Relaxed surfaces of MoO2 (P21/c)

Miller indices refer to the conventional cell with roughly a = 5.6 Å, b = 4.9 Å, c = 5.6 Å, beta = 121.0°. A slab's termination, or an adsorbate's site, needn't be the most stable one. Unless it was free, the lattice is the bulk crystal's, which may come from another functional.

A (011) slab (12 Mo and 24 O atoms), relaxed in RPBE:
36
Lattice="5.6398 0 0 -2.7319 6.9544 0 0 0 24.6659" pbc="T T F"
O 0.459 0.281 7.022
O 3.295 0.022 7.318
Mo 1.745 0.238 8.422
O -0.922 5.122 8.433
O 1.919 2.247 8.467
O 2.014 4.908 8.452
Mo 2.107 6.903 8.537
O 4.756 2.013 8.553
Mo 0.347 3.591 8.616
Mo 3.534 3.56 8.76
O 3.323 0.101 9.968
O 0.559 0.087 10.062
O 0.541 3.634 10.48
O 3.467 3.616 10.644
Mo 3.236 0.152 11.973
O 4.824 1.529 12.042
O 1.95 1.694 11.991
Mo 1.864 3.671 12.008
O 2.023 5.69 12.046
Mo 0.703 0.113 12.115
Mo -0.657 3.548 12.08
O -0.743 5.525 12.097
O 3.38 3.603 13.443
O 0.666 3.586 13.607
O 3.38 0.178 14.026
O 0.616 0.164 14.12
Mo 3.313 3.66 15.327
Mo 0.86 3.629 15.471
O 2.091 5.206 15.534
Mo 4.739 0.316 15.55
O -0.807 2.312 15.636
O -0.712 4.972 15.621
Mo 2.193 0.027 15.666
O 2.129 2.098 15.655
O 0.644 0.243 16.769
O 0.748 6.938 17.066

A (011) slab with H added as an adsorbate (1 H, 12 Mo and 24 O atoms), relaxed in RPBE with the first 24 atoms held:
37
Lattice="5.6398 0 0 -2.7319 6.9544 0 0 0 24.6659" pbc="T T F"
O 0.459 0.281 5.772
O 3.295 0.022 6.068
Mo 1.745 0.238 7.172
O 1.919 2.247 7.217
O 2.014 4.908 7.202
O -0.922 5.122 7.183
O 4.756 2.013 7.303
Mo 2.107 6.903 7.287
Mo 0.347 3.591 7.366
Mo 3.534 3.56 7.51
O 3.323 0.101 8.718
O 0.559 0.087 8.812
O 0.541 3.634 9.23
O 3.467 3.616 9.394
Mo 3.236 0.152 10.723
O 1.95 1.694 10.741
O 4.824 1.529 10.792
Mo -0.657 3.548 10.83
Mo 1.864 3.671 10.758
O -0.743 5.525 10.847
O 2.023 5.69 10.796
Mo 0.703 0.113 10.865
O 3.38 3.603 12.193
O 0.666 3.586 12.357
O 3.389 0.167 12.726
O 0.635 0.147 12.918
Mo 3.32 3.633 14.081
Mo 0.837 3.591 14.22
Mo 4.64 0.208 14.331
O 2.064 5.177 14.325
Mo 2.227 0.062 14.356
O 2.117 2.064 14.386
O -0.827 2.279 14.39
O -0.707 4.956 14.392
O 0.601 0.185 15.691
O 3.448 0.103 15.873
H -2.175 6.933 16.635
